Relaxed structures: Im-3m Cr(100) on Pbam PbZrO3(001)

8 cells of Cr(100) on 1 of PbZrO3(001), with [010] along [100]; the film is strained by +0.0% and −0.4% in the plane and +0.2% along its normal. The learned potential PET-MAD placed the film on the substrate, for up to three pairs of terminations. DFT then relaxed up to 6 Å on each side of the interface, with the rest of the substrate held and the rest of the film rigid, and the same atoms of each slab alone.

The interface (Cr64O72Pb24Zr24), relaxed in r2SCAN+rVV10:
184
Lattice="5.8805 0 0 0 11.8044 0 0 0 50.4" pbc="T T F"
Pb 0.816 1.592 7.558
Pb 3.759 4.315 7.557
Pb 1.85 7.668 7.899
O 4.185 7.847 7.861
O 1.24 9.854 7.861
Pb 4.792 10.034 7.894
O 4.606 2.264 8.024
O 1.671 3.641 8.023
O 0.28 0.316 9.45
O 3.228 5.578 9.456
O 0.258 6.092 9.692
O 3.192 11.617 9.688
Zr 4.489 7.271 9.827
Zr 1.544 10.436 9.826
Zr 4.364 1.495 9.961
Zr 1.427 4.406 9.96
O 2.529 8.52 9.966
O 5.467 9.186 9.965
O 2.973 2.888 10.467
O 0.034 3.013 10.465
Pb 1.242 1.543 11.948
Pb 4.179 4.365 11.948
O 4.12 7.146 11.89
O 1.182 10.557 11.889
O 4.71 1.018 11.97
O 1.774 4.884 11.971
Pb 1.685 7.46 11.959
Pb 4.629 10.252 11.961
O 0.182 2.816 13.732
O 3.122 3.086 13.732
O 2.759 8.718 13.732
O 5.699 8.989 13.732
Zr 4.36 1.469 13.997
Zr 1.42 4.433 13.997
Zr 4.46 7.371 13.997
Zr 1.52 10.335 13.997
O 2.94 0 14.178
O 0 5.902 14.178
O 0 0 14.385
O 2.94 5.902 14.385
Pb 1.189 1.45 16.042
O 4.562 1.858 16.042
O 1.622 4.045 16.042
Pb 4.129 4.452 16.042
Pb 1.752 7.352 16.042
O 4.259 7.76 16.042
O 1.319 9.947 16.042
Pb 4.692 10.354 16.042
O 0 0 17.7
O 2.94 5.902 17.7
O 2.94 0 17.907
O 0 5.902 17.907
Zr 4.36 1.469 18.088
Zr 1.42 4.433 18.088
Zr 4.46 7.371 18.088
Zr 1.52 10.335 18.088
O 0.182 2.816 18.353
O 3.122 3.086 18.353
O 2.759 8.718 18.353
O 5.699 8.989 18.353
O 4.705 1.11 20.139
Pb 1.231 1.52 20.139
Pb 4.172 4.382 20.139
O 1.764 4.792 20.139
O 4.116 7.013 20.139
Pb 1.709 7.422 20.139
Pb 4.649 10.284 20.139
O 1.176 10.694 20.139
O 0.182 2.816 21.925
O 3.122 3.086 21.925
O 2.759 8.718 21.925
O 5.699 8.989 21.925
Zr 4.36 1.469 22.19
Zr 1.42 4.433 22.19
Zr 4.46 7.371 22.19
Zr 1.52 10.335 22.19
O 2.94 0 22.371
O 0 5.902 22.371
O 0 0 22.578
O 2.94 5.902 22.578
Pb 1.189 1.45 24.235
O 4.562 1.858 24.235
O 1.622 4.045 24.235
Pb 4.129 4.452 24.235
Pb 1.752 7.352 24.235
O 4.259 7.76 24.235
O 1.319 9.947 24.235
Pb 4.692 10.354 24.235
O 0 0 25.893
O 2.94 5.902 25.893
O 0.002 5.904 26.195
O 2.942 11.802 26.194
Zr 4.37 1.493 26.279
Zr 1.429 4.409 26.279
Zr 4.451 7.394 26.278
Zr 1.511 10.313 26.278
O 0.219 2.784 26.548
O 3.16 3.118 26.548
O 2.719 8.685 26.548
O 5.659 9.021 26.549
O 4.716 1.128 28.325
O 1.776 4.774 28.325
O 4.103 7.031 28.325
O 1.163 10.675 28.325
Pb 1.233 1.434 28.421
Pb 4.174 4.47 28.419
Pb 1.704 7.335 28.41
Pb 4.645 10.374 28.413
Zr 4.393 1.458 30.382
O 0.063 2.899 30.372
O 3.003 3.003 30.374
Zr 1.452 4.446 30.382
Zr 4.425 7.361 30.381
O 2.876 8.802 30.375
O 5.816 8.905 30.376
Zr 1.485 10.346 30.381
O 0 0.001 30.546
O 2.939 0 30.471
O 2.941 5.901 30.547
O 5.879 5.902 30.472
Cr 0 0 32.514
Cr 2.939 0 32.495
Cr 0.015 2.935 32.461
Cr 2.954 2.967 32.461
Cr 2.94 5.902 32.515
Cr 5.879 5.903 32.495
Cr 2.925 8.838 32.461
Cr 5.865 8.869 32.461
Cr 1.476 1.477 33.902
Cr 4.414 1.477 33.859
Cr 1.473 4.426 33.86
Cr 4.416 4.426 33.902
Cr 1.463 7.379 33.902
Cr 4.406 7.379 33.86
Cr 1.466 10.328 33.86
Cr 4.404 10.328 33.902
Cr 0 0.001 35.398
Cr 2.94 0.001 35.394
Cr 0.002 2.951 35.387
Cr 2.942 2.952 35.387
Cr 0 5.903 35.394
Cr 2.94 5.903 35.398
Cr 2.938 8.853 35.387
Cr 5.878 8.854 35.387
Cr 1.471 1.476 36.868
Cr 4.41 1.477 36.856
Cr 1.47 4.427 36.856
Cr 4.411 4.427 36.868
Cr 1.469 7.379 36.868
Cr 4.41 7.379 36.856
Cr 1.47 10.329 36.856
Cr 4.409 10.329 36.868
Cr 0 0.001 38.342
Cr 2.94 0.001 38.342
Cr 0 2.952 38.342
Cr 2.94 2.952 38.342
Cr 0 5.903 38.342
Cr 2.94 5.903 38.342
Cr 0 8.854 38.342
Cr 2.94 8.854 38.342
Cr 1.47 1.476 39.82
Cr 4.41 1.476 39.82
Cr 1.47 4.427 39.82
Cr 4.41 4.427 39.82
Cr 1.47 7.378 39.82
Cr 4.41 7.378 39.82
Cr 1.47 10.329 39.82
Cr 4.41 10.329 39.82
Cr 0 0.001 41.299
Cr 2.94 0.001 41.299
Cr 0 2.952 41.299
Cr 2.94 2.952 41.299
Cr 0 5.903 41.299
Cr 2.94 5.903 41.299
Cr 0 8.854 41.299
Cr 2.94 8.854 41.299
Cr 1.47 1.476 42.777
Cr 4.41 1.476 42.777
Cr 1.47 4.427 42.777
Cr 4.41 4.427 42.777
Cr 1.47 7.378 42.777
Cr 4.41 7.378 42.777
Cr 1.47 10.329 42.777
Cr 4.41 10.329 42.777

The strained slab of Im-3m Cr(100) alone (Cr64), relaxed in r2SCAN+rVV10:
64
Lattice="5.8805 0 0 0 11.8044 0 0 0 24" pbc="T T F"
Cr 0.001 0.001 6.816
Cr 2.942 0.001 6.816
Cr 0.001 2.952 6.816
Cr 2.942 2.952 6.816
Cr 0.001 5.903 6.816
Cr 2.942 5.903 6.816
Cr 0.001 8.854 6.816
Cr 2.942 8.854 6.816
Cr 1.472 1.476 8.289
Cr 4.412 1.476 8.289
Cr 1.472 4.427 8.289
Cr 4.412 4.427 8.289
Cr 1.472 7.378 8.289
Cr 4.412 7.378 8.289
Cr 1.472 10.329 8.289
Cr 4.412 10.329 8.289
Cr 0.001 0.001 9.785
Cr 2.942 0.001 9.785
Cr 0.001 2.952 9.785
Cr 2.942 2.952 9.785
Cr 0.001 5.903 9.785
Cr 2.942 5.903 9.785
Cr 0.001 8.854 9.785
Cr 2.942 8.854 9.785
Cr 1.472 1.476 11.262
Cr 4.412 1.476 11.262
Cr 1.472 4.427 11.262
Cr 4.412 4.427 11.262
Cr 1.472 7.378 11.262
Cr 4.412 7.378 11.262
Cr 1.472 10.329 11.262
Cr 4.412 10.329 11.262
Cr 0.001 0.001 12.739
Cr 2.942 0.001 12.739
Cr 0.001 2.952 12.739
Cr 2.942 2.952 12.739
Cr 0.001 5.903 12.739
Cr 2.942 5.903 12.739
Cr 0.001 8.854 12.739
Cr 2.942 8.854 12.739
Cr 1.472 1.476 14.217
Cr 4.412 1.476 14.217
Cr 1.472 4.427 14.217
Cr 4.412 4.427 14.217
Cr 1.472 7.378 14.217
Cr 4.412 7.378 14.217
Cr 1.472 10.329 14.217
Cr 4.412 10.329 14.217
Cr 0.001 0.001 15.695
Cr 2.942 0.001 15.695
Cr 0.001 2.952 15.695
Cr 2.942 2.952 15.695
Cr 0.001 5.903 15.695
Cr 2.942 5.903 15.695
Cr 0.001 8.854 15.695
Cr 2.942 8.854 15.695
Cr 1.472 1.476 17.174
Cr 4.412 1.476 17.174
Cr 1.472 4.427 17.174
Cr 4.412 4.427 17.174
Cr 1.472 7.378 17.174
Cr 4.412 7.378 17.174
Cr 1.472 10.329 17.174
Cr 4.412 10.329 17.174

The interface (Cr64O72Pb24Zr24), relaxed in r2SCAN+rVV10:
184
Lattice="5.8805 0 0 0 11.8044 0 0 0 50.4" pbc="T T F"
Pb 1.123 1.361 7.653
Pb 4.069 4.543 7.661
Pb 1.805 7.257 7.668
Pb 4.75 10.448 7.668
O 4.814 0.945 7.791
O 1.878 4.953 7.792
O 3.997 6.843 7.794
O 1.06 10.867 7.793
O 0.334 2.697 9.473
O 3.272 3.201 9.472
O 2.614 8.608 9.473
O 5.556 9.095 9.468
Zr 4.384 1.483 9.758
Zr 1.443 4.419 9.759
O 5.875 5.896 9.826
Zr 4.435 7.383 9.758
Zr 1.496 10.324 9.758
O 2.944 11.802 9.829
O 2.935 5.903 10.296
O 5.878 11.8 10.298
Pb 1.174 1.439 11.833
O 4.551 1.85 11.821
O 1.608 4.05 11.821
Pb 4.113 4.468 11.834
Pb 1.763 7.347 11.835
O 4.275 7.749 11.82
O 1.337 9.956 11.821
Pb 4.701 10.369 11.835
O 0 0 13.485
O 2.94 5.902 13.485
O 2.94 0 13.692
O 0 5.902 13.692
Zr 4.36 1.469 13.872
Zr 1.42 4.433 13.872
Zr 4.46 7.371 13.872
Zr 1.52 10.335 13.872
O 0.182 2.816 14.138
O 3.122 3.086 14.138
O 2.759 8.718 14.138
O 5.699 8.989 14.138
O 4.705 1.11 15.924
Pb 1.231 1.52 15.924
Pb 4.172 4.382 15.924
O 1.764 4.792 15.924
O 4.116 7.013 15.924
Pb 1.709 7.422 15.924
Pb 4.649 10.284 15.924
O 1.176 10.694 15.924
O 0.182 2.816 17.709
O 3.122 3.086 17.709
O 2.759 8.718 17.709
O 5.699 8.989 17.709
Zr 4.36 1.469 17.975
Zr 1.42 4.433 17.975
Zr 4.46 7.371 17.975
Zr 1.52 10.335 17.975
O 2.94 0 18.155
O 0 5.902 18.155
O 0 0 18.362
O 2.94 5.902 18.362
Pb 1.189 1.45 20.02
O 4.562 1.858 20.02
O 1.622 4.045 20.02
Pb 4.129 4.452 20.02
Pb 1.752 7.352 20.02
O 4.259 7.76 20.02
O 1.319 9.947 20.02
Pb 4.692 10.354 20.02
O 0 0 21.678
O 2.94 5.902 21.678
O 2.94 0 21.885
O 0 5.902 21.885
Zr 4.36 1.469 22.065
Zr 1.42 4.433 22.065
Zr 4.46 7.371 22.065
Zr 1.52 10.335 22.065
O 0.182 2.816 22.331
O 3.122 3.086 22.331
O 2.759 8.718 22.331
O 5.699 8.989 22.331
O 4.705 1.11 24.117
Pb 1.231 1.52 24.117
Pb 4.172 4.382 24.117
O 1.764 4.792 24.117
O 4.116 7.013 24.117
Pb 1.709 7.422 24.117
Pb 4.649 10.284 24.117
O 1.176 10.694 24.117
O 2.715 8.703 25.94
O 5.655 9.003 25.94
O 0.245 2.781 25.96
O 3.182 3.118 25.954
Zr 4.372 1.435 26.161
Zr 1.434 4.468 26.162
Zr 4.442 7.344 26.163
Zr 1.501 10.36 26.163
O 2.921 0.016 26.328
O 5.864 5.888 26.327
O 2.931 5.909 26.564
O 5.869 11.796 26.565
Pb 1.165 1.562 28.241
O 4.572 1.828 28.209
O 1.633 4.074 28.21
O 4.251 7.728 28.213
O 1.309 9.978 28.213
Pb 4.107 4.34 28.257
Pb 1.776 7.464 28.296
Pb 4.716 10.242 28.294
O 2.94 5.904 30.219
O 5.879 11.8 30.22
Zr 4.372 1.487 30.266
Zr 1.431 4.412 30.267
O 0.007 5.902 30.325
Zr 4.458 7.382 30.271
Zr 1.518 10.325 30.271
O 2.947 11.803 30.326
O 0.058 2.888 30.388
O 3.001 3.014 30.388
O 2.886 8.79 30.382
O 5.828 8.915 30.383
Cr 0.002 -0.001 32.333
Cr 2.943 5.901 32.332
Cr 2.945 0 32.377
Cr 0.017 2.931 32.387
Cr 2.957 2.969 32.386
Cr 0.005 5.9 32.376
Cr 2.93 8.834 32.384
Cr 5.871 8.871 32.384
Cr 4.418 1.474 33.75
Cr 1.478 4.426 33.749
Cr 4.41 7.376 33.748
Cr 1.47 10.328 33.748
Cr 1.479 1.474 33.791
Cr 4.42 4.426 33.791
Cr 1.468 7.376 33.791
Cr 4.408 10.329 33.791
Cr 0.006 2.95 35.284
Cr 2.946 2.95 35.284
Cr 0.004 5.901 35.281
Cr 2.944 5.901 35.273
Cr 0.002 8.852 35.282
Cr 2.942 8.852 35.282
Cr 0.004 11.803 35.273
Cr 2.944 11.803 35.281
Cr 4.415 1.474 36.745
Cr 1.474 4.426 36.745
Cr 4.414 7.376 36.744
Cr 1.474 10.328 36.744
Cr 1.474 1.474 36.757
Cr 4.415 4.426 36.757
Cr 1.473 7.376 36.756
Cr 4.414 10.328 36.756
Cr 0.004 2.95 38.231
Cr 2.944 2.95 38.231
Cr 0.004 5.901 38.231
Cr 2.944 5.901 38.231
Cr 0.004 8.852 38.231
Cr 2.944 8.852 38.231
Cr 0.004 11.803 38.231
Cr 2.944 11.803 38.231
Cr 1.474 1.474 39.709
Cr 4.414 1.474 39.709
Cr 1.474 4.426 39.709
Cr 4.414 4.426 39.709
Cr 1.474 7.377 39.709
Cr 4.414 7.377 39.709
Cr 1.474 10.328 39.709
Cr 4.414 10.328 39.709
Cr 0.004 2.95 41.188
Cr 2.944 2.95 41.188
Cr 0.004 5.901 41.188
Cr 2.944 5.901 41.188
Cr 0.004 8.852 41.188
Cr 2.944 8.852 41.188
Cr 0.004 11.803 41.188
Cr 2.944 11.803 41.188
Cr 1.474 1.474 42.666
Cr 4.414 1.474 42.666
Cr 1.474 4.426 42.666
Cr 4.414 4.426 42.666
Cr 1.474 7.377 42.666
Cr 4.414 7.377 42.666
Cr 1.474 10.328 42.666
Cr 4.414 10.328 42.666
